Relaxed structures: Fm-3m Pt(111) on F-43m AlSb(111)B

9 cells of Pt(111) on 4 of AlSb(111)B, with [1-10] along [10-1]; the film is strained by +4.4% and +4.4% in the plane and −5.0% along its normal. The learned potential PET-MAD placed the film on the substrate, for up to three pairs of terminations. DFT then relaxed up to 6 Å on each side of the interface, with the rest of the substrate held and the rest of the film rigid, and the same atoms of each slab alone.

The interface (Al28Pt54Sb28), relaxed in r2SCAN+rVV10:
110
Lattice="8.7189 0 0 4.3594 7.5508 0 0 0 50.4" pbc="T T F"
Sb 10.893 6.286 7.206
Al 10.906 4.044 8.901
Al 8.959 7.416 8.902
Al 12.836 7.406 8.892
Sb 2.177 1.254 9.426
Al 6.551 3.777 9.833
Sb 6.549 1.226 10.122
Sb 4.338 5.048 10.124
Sb 8.759 5.053 10.126
Al 2.179 1.258 12.391
Al 6.539 1.267 12.759
Al 4.367 5.029 12.761
Al 8.71 5.029 12.763
Sb 4.359 2.517 13.541
Sb 8.719 2.517 13.541
Sb 6.539 6.292 13.541
Sb 10.899 6.292 13.541
Al 4.359 2.517 16.211
Al 8.719 2.517 16.211
Al 6.539 6.292 16.211
Al 10.899 6.292 16.211
Sb 0 0 17.101
Sb 4.359 0 17.101
Sb 2.18 3.775 17.101
Sb 6.539 3.775 17.101
Al 0 0 19.77
Al 4.359 0 19.77
Al 2.18 3.775 19.77
Al 6.539 3.775 19.77
Sb 2.18 1.258 20.66
Sb 6.539 1.258 20.66
Sb 4.359 5.034 20.66
Sb 8.719 5.034 20.66
Al 2.18 1.258 23.33
Al 6.539 1.258 23.33
Al 4.359 5.034 23.33
Al 8.719 5.034 23.33
Sb 4.359 2.517 24.22
Sb 8.719 2.517 24.22
Sb 6.539 6.292 24.22
Sb 10.899 6.292 24.22
Al 4.326 2.419 26.841
Al 6.597 6.339 26.844
Al 8.585 2.583 26.883
Al 11.017 6.218 26.969
Sb 0.133 0.09 27.78
Sb 2.153 3.611 27.77
Sb 6.346 3.86 27.802
Sb 8.796 7.494 27.859
Al 0.894 0.25 30.425
Sb 6.868 1.56 30.419
Al 2.397 2.942 30.437
Sb 8.6 4.644 30.424
Sb 3.29 5.668 30.427
Al 4.124 0.155 30.541
Al 5.643 4.277 30.454
Pt 2.458 1.136 32.044
Pt 3.979 3.617 32.217
Pt 5.454 6.08 32.177
Pt 7.022 3.506 32.288
Pt 5.285 1.174 32.427
Pt 8.225 6.21 32.446
Pt 8.376 1.002 32.456
Pt 9.868 3.659 32.476
Pt 10.982 6.332 32.635
Pt 3.842 2.025 34.571
Pt 6.816 1.978 34.631
Pt 9.754 1.968 34.612
Pt 5.374 4.477 34.56
Pt 8.234 4.477 34.639
Pt 6.75 7.032 34.564
Pt 11.216 4.509 34.664
Pt 12.679 6.969 34.657
Pt 9.581 7.08 34.731
Pt 0.978 0.316 36.786
Pt 6.784 0.303 36.777
Pt 3.806 0.357 36.802
Pt 2.425 2.832 36.791
Pt 5.325 2.827 36.761
Pt 8.244 2.811 36.784
Pt 3.902 5.334 36.799
Pt 9.671 5.343 36.786
Pt 6.775 5.353 36.765
Pt 2.417 1.154 38.912
Pt 5.324 1.154 38.912
Pt 8.23 1.154 38.912
Pt 3.871 3.671 38.912
Pt 6.777 3.671 38.912
Pt 9.683 3.671 38.912
Pt 5.324 6.188 38.912
Pt 8.23 6.188 38.912
Pt 11.136 6.188 38.912
Pt 3.872 1.991 41.046
Pt 6.778 1.991 41.046
Pt 9.685 1.991 41.046
Pt 5.325 4.508 41.046
Pt 8.231 4.508 41.046
Pt 11.138 4.508 41.046
Pt 6.778 7.025 41.046
Pt 9.685 7.025 41.046
Pt 12.591 7.025 41.046
Pt 0.969 0.31 43.212
Pt 3.875 0.31 43.212
Pt 6.781 0.31 43.212
Pt 2.422 2.827 43.212
Pt 5.328 2.827 43.212
Pt 8.234 2.827 43.212
Pt 3.875 5.344 43.212
Pt 6.781 5.344 43.212
Pt 9.688 5.344 43.212

The strained slab of Fm-3m Pt(111) alone (Pt54), relaxed in r2SCAN+rVV10:
54
Lattice="8.7189 0 0 4.3594 7.5508 0 0 0 24" pbc="T T F"
Pt 2.447 1.141 6.659
Pt 5.353 1.141 6.659
Pt 8.259 1.141 6.659
Pt 3.9 3.658 6.659
Pt 6.806 3.658 6.659
Pt 9.712 3.658 6.659
Pt 5.353 6.175 6.659
Pt 8.259 6.175 6.659
Pt 11.165 6.175 6.659
Pt 3.886 1.972 8.83
Pt 6.793 1.972 8.83
Pt 9.699 1.972 8.83
Pt 5.34 4.489 8.83
Pt 8.246 4.489 8.83
Pt 11.152 4.489 8.83
Pt 6.793 7.006 8.83
Pt 9.699 7.006 8.83
Pt 12.605 7.006 8.83
Pt 0.978 0.294 10.945
Pt 3.884 0.294 10.945
Pt 6.79 0.294 10.945
Pt 2.431 2.811 10.945
Pt 5.337 2.811 10.945
Pt 8.244 2.811 10.945
Pt 3.884 5.328 10.945
Pt 6.79 5.328 10.945
Pt 9.697 5.328 10.945
Pt 2.437 1.137 13.072
Pt 5.344 1.137 13.072
Pt 8.25 1.137 13.072
Pt 3.89 3.654 13.072
Pt 6.797 3.654 13.072
Pt 9.703 3.654 13.072
Pt 5.344 6.171 13.072
Pt 8.25 6.171 13.072
Pt 11.156 6.171 13.072
Pt 3.892 1.974 15.206
Pt 6.798 1.974 15.206
Pt 9.704 1.974 15.206
Pt 5.345 4.491 15.206
Pt 8.251 4.491 15.206
Pt 11.158 4.491 15.206
Pt 6.798 7.008 15.206
Pt 9.704 7.008 15.206
Pt 12.611 7.008 15.206
Pt 0.989 0.293 17.371
Pt 3.895 0.293 17.371
Pt 6.801 0.293 17.371
Pt 2.442 2.81 17.371
Pt 5.348 2.81 17.371
Pt 8.254 2.81 17.371
Pt 3.895 5.327 17.371
Pt 6.801 5.327 17.371
Pt 9.707 5.327 17.371

The interface (Al28Pt54Sb28), relaxed in r2SCAN+rVV10:
110
Lattice="8.7189 0 0 4.3594 7.5508 0 0 0 48" pbc="T T F"
Sb 4.366 0.295 6.685
Al 8.725 2.696 6.727
Sb 2.45 3.615 6.684
Sb 6.287 3.62 6.685
Al 6.704 6.192 6.725
Al 10.739 6.187 6.732
Sb 4.363 7.543 6.818
Al 4.37 0.004 9.372
Al 2.187 3.78 9.37
Al 6.548 3.781 9.37
Al 0.009 0.005 9.526
Sb 2.207 1.273 10.335
Sb 6.532 1.274 10.335
Sb 4.367 5.019 10.334
Sb 8.728 5.04 10.312
Al 2.18 1.258 12.989
Al 6.539 1.258 12.989
Al 4.359 5.034 12.989
Al 8.719 5.034 12.989
Sb 4.359 2.517 13.879
Sb 8.719 2.517 13.879
Sb 6.539 6.292 13.879
Sb 10.899 6.292 13.879
Al 4.359 2.517 16.549
Al 8.719 2.517 16.549
Al 6.539 6.292 16.549
Al 10.899 6.292 16.549
Sb 0 0 17.438
Sb 4.359 0 17.438
Sb 2.18 3.775 17.438
Sb 6.539 3.775 17.438
Al 0 0 20.108
Al 4.359 0 20.108
Al 2.18 3.775 20.108
Al 6.539 3.775 20.108
Sb 2.18 1.258 20.998
Sb 6.539 1.258 20.998
Sb 4.359 5.034 20.998
Sb 8.719 5.034 20.998
Al 2.18 1.258 23.667
Al 6.539 1.258 23.667
Al 4.359 5.034 23.667
Al 8.719 5.034 23.667
Sb 8.722 2.513 24.543
Sb 6.54 6.31 24.503
Sb 4.359 2.511 24.55
Sb 10.899 6.287 24.605
Al 6.534 6.568 27.131
Al 4.345 2.517 27.231
Al 8.748 2.543 27.215
Al 10.902 6.169 27.319
Sb 6.547 4.023 27.905
Sb 13.042 7.513 28.221
Sb 2.189 3.7 28.315
Sb 8.751 7.47 28.25
Al 6.532 1.692 29.185
Pt 3.646 3.542 30.549
Pt 6.535 3.735 30.508
Pt 5.069 6.019 30.485
Pt 8.002 6.023 30.493
Pt 8.198 0.895 30.639
Pt 2.174 1.084 30.634
Pt 9.443 3.567 30.559
Pt 10.897 6.031 30.593
Pt 4.886 0.905 30.655
Pt 6.545 1.871 32.673
Pt 5.096 4.397 32.75
Pt 7.994 4.384 32.749
Pt 3.638 1.89 32.825
Pt 9.429 1.895 32.824
Pt 10.909 4.36 32.805
Pt 9.442 6.84 32.82
Pt 12.354 6.844 32.816
Pt 6.533 6.885 32.755
Pt 0.72 0.175 34.922
Pt 3.621 0.17 34.922
Pt 6.531 0.2 34.91
Pt 5.104 2.697 34.903
Pt 7.951 2.692 34.908
Pt 3.64 5.188 34.946
Pt 6.537 5.208 34.91
Pt 9.436 5.186 34.943
Pt 2.172 2.691 34.952
Pt 2.18 1.017 37.048
Pt 5.086 1.017 37.048
Pt 7.993 1.017 37.048
Pt 3.633 3.534 37.048
Pt 6.54 3.534 37.048
Pt 9.446 3.534 37.048
Pt 5.086 6.051 37.048
Pt 7.993 6.051 37.048
Pt 10.899 6.051 37.048
Pt 3.635 1.854 39.182
Pt 6.541 1.854 39.182
Pt 9.447 1.854 39.182
Pt 5.088 4.371 39.182
Pt 7.994 4.371 39.182
Pt 10.9 4.371 39.182
Pt 6.541 6.888 39.182
Pt 9.447 6.888 39.182
Pt 12.354 6.888 39.182
Pt 0.731 0.173 41.347
Pt 3.638 0.173 41.347
Pt 6.544 0.173 41.347
Pt 2.185 2.69 41.347
Pt 5.091 2.69 41.347
Pt 7.997 2.69 41.347
Pt 3.638 5.207 41.347
Pt 6.544 5.207 41.347
Pt 9.45 5.207 41.347
